Relaxed structures from a DFT study of In on Hf's site next to S on O's site in HfO2 (P21/c); at a 4-fold site of O

They can include metastable forms, forms that only their symmetry keeps from distorting, and reference structures, such as a clean host or a free molecule. Many lattices were held, and may come from another functional. Learned potentials proposed many of the starting structures, and made any amorphous part.

A supercell with the defect (31 Hf, 1 In, 63 O and 1 S atoms, charge +3), relaxed in HSE06:
96
Lattice="1.7293 0 -10.4475 9.3624 0 5.2101 -5.1136 -10.3633 0.0068" pbc="T T T"
O -1.328 -8.451 -9.625
O -0.715 -5.945 -8.649
O 4.424 -0.97 -8.525
O 1.019 -9.008 -7.939
O 1.171 -3.496 -7.922
S -2.984 -10.25 -7.846
O 1.531 -6.439 -7.696
O 3.376 -4.301 -7.027
O -1.897 -9.579 -6.914
Hf 5.071 -5.377 -6.755
Hf -0.049 -5.404 -6.716
Hf 5.19 -0.26 -6.736
Hf 2.178 -7.967 -6.319
Hf 7.282 -2.836 -6.347
Hf 2.261 -2.861 -6.168
O -1.176 -6.945 -6.032
O 3.899 -6.886 -6.024
O 3.893 -1.667 -5.982
O 5.728 -9.046 -5.466
O 0.643 -9.124 -5.323
O 0.645 -3.961 -5.312
O 5.716 -3.905 -5.341
O 1.103 -6.473 -5.099
O 6.224 -6.397 -5.145
O 1.099 -1.28 -5.148
O 6.249 -1.256 -5.113
O 8.009 -3.458 -4.452
O 2.99 -8.696 -4.445
O 2.982 -3.514 -4.407
O -2.186 -8.622 -4.338
Hf 9.687 -2.419 -4.294
Hf 4.694 -7.574 -4.234
Hf -0.435 -7.578 -4.105
Hf -0.476 -2.4 -4.113
Hf 4.695 -2.373 -4.122
Hf -3.366 -10.173 -3.671
Hf 1.817 -10.149 -3.706
Hf 1.766 -5.021 -3.696
Hf 6.864 -4.975 -3.697
O 3.486 -6.099 -3.432
O -1.62 -6.046 -3.445
O 3.477 -0.896 -3.369
O 8.816 -0.864 -3.297
O 0.218 -9.06 -2.734
O 0.2 -3.87 -2.724
O 5.311 -3.859 -2.726
O 5.308 -9.053 -2.625
O 5.789 -6.554 -2.514
O 0.677 -6.531 -2.503
O 5.839 -1.355 -2.523
O 0.667 -1.345 -2.537
O 2.449 -9.496 -1.786
O 2.527 -4.308 -1.846
O 7.608 -4.334 -1.798
O -2.669 -9.565 -1.667
Hf 4.199 -5.413 -1.566
Hf 4.31 -0.217 -1.565
Hf -0.891 -5.406 -1.541
Hf 9.163 -0.201 -1.366
Hf 1.302 -7.946 -1.054
Hf 1.289 -2.871 -1.13
Hf 6.422 -2.849 -1.081
Hf 6.396 -7.831 -0.935
O -2.032 -6.9 -0.847
O 3.054 -6.918 -0.803
O 8.114 -1.755 -0.765
O 2.935 -1.587 -0.713
O -0.255 -9.113 -0.111
O 4.878 -9.102 -0.08
O -0.259 -3.952 -0.119
O 4.866 -3.946 -0.126
O 0.162 -1.36 -0.015
O 0.262 -6.42 0.116
O 5.347 -6.428 0.119
O 5.322 -1.276 0.073
In 1.716 -0.042 0.365
O 2.09 -3.484 0.744
O 2.055 -8.638 0.8
O 7.163 -3.458 0.816
Hf -1.322 -7.501 1.086
Hf 3.742 -7.548 1.104
Hf 3.829 -2.442 1.089
Hf 0.875 -10.14 1.511
Hf 6.027 -4.965 1.536
Hf 0.901 -4.916 1.541
O 2.583 -6.035 1.813
O 7.731 -0.839 1.752
O 4.473 -9.012 2.462
O 4.441 -3.854 2.501
O 4.898 -6.48 2.697
O 4.971 -1.339 2.726
O 1.607 -9.465 3.372
O 6.756 -4.317 3.404
Hf 8.424 -0.179 3.637
Hf 5.555 -7.877 4.092
O 7.207 -1.673 4.372

A supercell with the defect (31 Hf, 1 In, 63 O and 1 S atoms, charge +3), relaxed in PBEsol:
96
Lattice="1.7293 0 -10.4475 9.3624 0 5.2101 -5.1136 -10.3633 0.0068" pbc="T T T"
O -1.35 -8.426 -9.606
O -0.703 -5.923 -8.669
O 4.412 -0.964 -8.52
S -2.961 -10.277 -7.863
O 1.01 -9.009 -7.933
O 1.147 -3.515 -7.912
O 1.54 -6.451 -7.707
O 3.361 -4.316 -7.011
O -1.884 -9.594 -6.893
Hf 5.071 -5.381 -6.757
Hf -0.038 -5.401 -6.722
Hf 5.2 -0.257 -6.729
Hf 2.173 -7.971 -6.319
Hf 7.274 -2.843 -6.348
Hf 2.255 -2.855 -6.17
O -1.165 -6.961 -6.051
O 3.909 -6.905 -6.044
O 3.905 -1.679 -5.991
O 5.716 -9.049 -5.459
O 0.635 -9.124 -5.31
O 0.634 -3.957 -5.303
O 5.703 -3.91 -5.333
O 6.233 -6.394 -5.157
O 1.113 -6.465 -5.11
O 1.11 -1.272 -5.147
O 6.265 -1.254 -5.118
O 2.982 -8.676 -4.423
O 2.972 -3.494 -4.39
O 7.992 -3.439 -4.435
O -2.189 -8.609 -4.328
Hf 9.686 -2.413 -4.289
Hf 4.704 -7.576 -4.23
Hf -0.43 -7.57 -4.108
Hf -0.47 -2.395 -4.111
Hf 4.7 -2.368 -4.121
Hf -3.371 -10.166 -3.674
Hf 1.814 -10.146 -3.701
Hf 1.761 -5.014 -3.697
Hf 6.855 -4.974 -3.699
O 3.496 -6.083 -3.45
O -1.613 -6.029 -3.462
O 3.485 -0.88 -3.383
O 8.811 -0.844 -3.317
O 0.214 -9.053 -2.723
O 0.189 -3.868 -2.717
O 5.3 -3.857 -2.717
O 5.31 -9.061 -2.616
O 5.796 -6.563 -2.529
O 0.686 -6.529 -2.511
O 5.848 -1.358 -2.527
O 0.676 -1.346 -2.534
O 2.436 -9.517 -1.758
O 7.593 -4.36 -1.781
O 2.52 -4.321 -1.828
O -2.667 -9.567 -1.666
Hf 4.206 -5.419 -1.567
Hf 4.318 -0.22 -1.564
Hf -0.887 -5.409 -1.541
Hf 9.176 -0.207 -1.37
Hf 1.292 -7.948 -1.056
Hf 1.283 -2.873 -1.125
Hf 6.418 -2.853 -1.082
Hf 6.397 -7.845 -0.947
O -2.022 -6.924 -0.865
O 3.061 -6.938 -0.824
O 8.136 -1.786 -0.791
O 2.948 -1.601 -0.726
O -0.27 -9.114 -0.101
O 4.87 -9.101 -0.072
O -0.269 -3.95 -0.111
O 4.855 -3.948 -0.118
O 0.162 -1.353 -0.006
O 0.267 -6.414 0.107
O 5.352 -6.424 0.106
O 5.335 -1.273 0.068
In 1.733 -0.028 0.347
O 2.037 -8.612 0.823
O 2.08 -3.467 0.763
O 7.151 -3.434 0.836
Hf -1.317 -7.5 1.087
Hf 3.746 -7.542 1.101
Hf 3.836 -2.438 1.092
Hf 0.871 -10.136 1.51
Hf 6.019 -4.962 1.531
Hf 0.887 -4.912 1.54
O 7.745 -0.814 1.728
O 2.589 -6.016 1.794
O 4.465 -9.007 2.472
O 4.428 -3.855 2.508
O 4.903 -6.48 2.684
O 4.974 -1.345 2.714
O 1.593 -9.492 3.395
O 6.741 -4.34 3.422
Hf 8.431 -0.184 3.641
Hf 5.546 -7.877 4.086
O 7.221 -1.7 4.347

A supercell with the defect (31 Hf, 1 In, 63 O and 1 S atoms, charge +3), relaxed in RPBE:
96
Lattice="1.7293 0 -10.4475 9.3624 0 5.2101 -5.1136 -10.3633 0.0068" pbc="T T T"
O -1.384 -8.387 -9.557
O -0.661 -5.862 -8.718
O 4.422 -0.95 -8.532
S -2.967 -10.307 -7.857
O 0.995 -9.007 -7.93
O 1.122 -3.502 -7.896
O 1.553 -6.46 -7.717
O 3.322 -4.354 -6.972
O -1.9 -9.629 -6.861
Hf 5.066 -5.375 -6.762
Hf -0.032 -5.389 -6.728
Hf 5.207 -0.251 -6.733
Hf 2.174 -7.968 -6.321
Hf 7.272 -2.841 -6.348
Hf 2.246 -2.839 -6.172
O -1.129 -7.005 -6.104
O 3.939 -6.949 -6.085
O 3.924 -1.706 -6.023
O 5.717 -9.063 -5.446
O 0.623 -9.125 -5.304
O 0.616 -3.957 -5.294
O 5.684 -3.913 -5.33
O 6.247 -6.385 -5.17
O 1.124 -1.263 -5.152
O 1.131 -6.458 -5.121
O 6.283 -1.248 -5.129
O 2.965 -8.645 -4.383
O 2.942 -3.45 -4.355
O 7.953 -3.386 -4.389
O -2.207 -8.577 -4.303
Hf 9.682 -2.408 -4.282
Hf 4.715 -7.588 -4.232
Hf -0.427 -7.57 -4.116
Hf -0.47 -2.403 -4.109
Hf 4.7 -2.372 -4.125
Hf -3.372 -10.164 -3.677
Hf 1.815 -10.151 -3.699
Hf 1.764 -5.015 -3.697
Hf 6.857 -4.978 -3.702
O -1.586 -5.986 -3.509
O 3.524 -6.048 -3.492
O 3.504 -0.847 -3.416
O 8.814 -0.813 -3.341
O 0.204 -9.044 -2.721
O 0.173 -3.863 -2.706
O 5.287 -3.857 -2.714
O 5.3 -9.082 -2.614
O 5.812 -6.579 -2.546
O 0.701 -6.53 -2.52
O 5.86 -1.365 -2.537
O 0.692 -1.348 -2.534
O 2.498 -4.352 -1.792
O 2.394 -9.567 -1.706
O 7.556 -4.417 -1.735
O -2.672 -9.573 -1.65
Hf 4.21 -5.418 -1.573
Hf 4.324 -0.216 -1.57
Hf -0.888 -5.405 -1.541
Hf 9.17 -0.213 -1.366
Hf 1.288 -7.941 -1.056
Hf 1.282 -2.867 -1.116
Hf 6.418 -2.851 -1.084
Hf 6.408 -7.846 -0.96
O -1.99 -6.973 -0.909
O 3.086 -6.979 -0.867
O 8.18 -1.851 -0.839
O 2.967 -1.624 -0.755
O -0.29 -9.119 -0.092
O 4.857 -9.1 -0.069
O -0.289 -3.953 -0.099
O 4.839 -3.951 -0.118
O 0.169 -1.346 0.01
O 0.277 -6.407 0.098
O 5.367 -6.416 0.091
O 5.357 -1.268 0.057
In 1.742 -0.006 0.349
O 2.056 -3.433 0.799
O 2.002 -8.562 0.867
O 7.112 -3.379 0.886
Hf -1.319 -7.506 1.087
Hf 3.747 -7.545 1.094
Hf 3.837 -2.439 1.087
Hf 0.875 -10.14 1.505
Hf 6.017 -4.965 1.527
Hf 0.88 -4.917 1.54
O 7.785 -0.763 1.674
O 2.612 -5.977 1.753
O 4.453 -9.001 2.48
O 4.411 -3.851 2.513
O 4.914 -6.481 2.669
O 4.991 -1.348 2.701
O 1.567 -9.536 3.434
O 6.708 -4.388 3.465
Hf 8.436 -0.181 3.64
Hf 5.548 -7.864 4.082
O 7.255 -1.747 4.302

A supercell with the defect (31 Hf, 1 In, 63 O and 1 S atoms, charge +3), relaxed in r2SCAN:
96
Lattice="1.7293 0 -10.4475 9.3624 0 5.2101 -5.1136 -10.3633 0.0068" pbc="T T T"
O -1.346 -8.427 -9.603
O -0.697 -5.917 -8.673
O 4.432 -0.954 -8.534
S -2.977 -10.269 -7.851
O 1.011 -9.007 -7.934
O 1.146 -3.508 -7.91
O 1.541 -6.447 -7.705
O 3.357 -4.318 -7.009
O -1.894 -9.595 -6.896
Hf 5.07 -5.376 -6.758
Hf -0.04 -5.395 -6.722
Hf 5.197 -0.255 -6.734
Hf 2.176 -7.966 -6.32
Hf 7.275 -2.838 -6.348
Hf 2.254 -2.854 -6.169
O -1.161 -6.964 -6.057
O 3.912 -6.906 -6.045
O 3.904 -1.68 -5.998
O 5.724 -9.052 -5.459
O 0.633 -9.124 -5.315
O 0.632 -3.959 -5.303
O 5.701 -3.908 -5.336
O 6.234 -6.394 -5.156
O 1.115 -6.467 -5.108
O 1.109 -1.275 -5.148
O 6.262 -1.254 -5.12
O 2.982 -8.679 -4.423
O 2.967 -3.493 -4.389
O 7.988 -3.435 -4.432
O -2.192 -8.609 -4.327
Hf 9.685 -2.417 -4.29
Hf 4.703 -7.579 -4.232
Hf -0.43 -7.576 -4.109
Hf -0.473 -2.402 -4.11
Hf 4.698 -2.373 -4.122
Hf -3.369 -10.17 -3.673
Hf 1.815 -10.152 -3.703
Hf 1.764 -5.02 -3.696
Hf 6.859 -4.977 -3.7
O 3.499 -6.082 -3.452
O -1.609 -6.028 -3.466
O 3.485 -0.881 -3.384
O 8.81 -0.848 -3.314
O 0.211 -9.055 -2.727
O 0.189 -3.869 -2.717
O 5.3 -3.858 -2.721
O 5.303 -9.061 -2.621
O 5.799 -6.562 -2.526
O 0.687 -6.53 -2.51
O 5.846 -1.358 -2.528
O 0.676 -1.346 -2.535
O 2.432 -9.517 -1.76
O 7.591 -4.361 -1.778
O 2.517 -4.323 -1.826
O -2.672 -9.571 -1.658
Hf 4.205 -5.415 -1.567
Hf 4.314 -0.218 -1.565
Hf -0.888 -5.405 -1.541
Hf 9.168 -0.205 -1.366
Hf 1.295 -7.945 -1.056
Hf 1.286 -2.87 -1.124
Hf 6.419 -2.849 -1.083
Hf 6.401 -7.837 -0.947
O -2.018 -6.926 -0.87
O 3.063 -6.938 -0.826
O 8.136 -1.786 -0.79
O 2.947 -1.601 -0.726
O -0.27 -9.115 -0.103
O 4.87 -9.101 -0.076
O -0.271 -3.953 -0.111
O 4.855 -3.947 -0.122
O 0.164 -1.358 -0.007
O 0.269 -6.417 0.108
O 5.354 -6.424 0.108
O 5.337 -1.274 0.067
In 1.722 -0.028 0.355
O 2.037 -8.614 0.822
O 2.078 -3.466 0.766
O 7.147 -3.433 0.839
Hf -1.318 -7.504 1.087
Hf 3.745 -7.547 1.1
Hf 3.834 -2.442 1.089
Hf 0.873 -10.14 1.509
Hf 6.022 -4.966 1.532
Hf 0.892 -4.919 1.54
O 7.747 -0.815 1.727
O 2.593 -6.017 1.792
O 4.464 -9.008 2.469
O 4.428 -3.854 2.506
O 4.905 -6.48 2.686
O 4.98 -1.343 2.716
O 1.595 -9.488 3.394
O 6.74 -4.34 3.425
Hf 8.428 -0.181 3.64
Hf 5.551 -7.871 4.087
O 7.222 -1.699 4.348
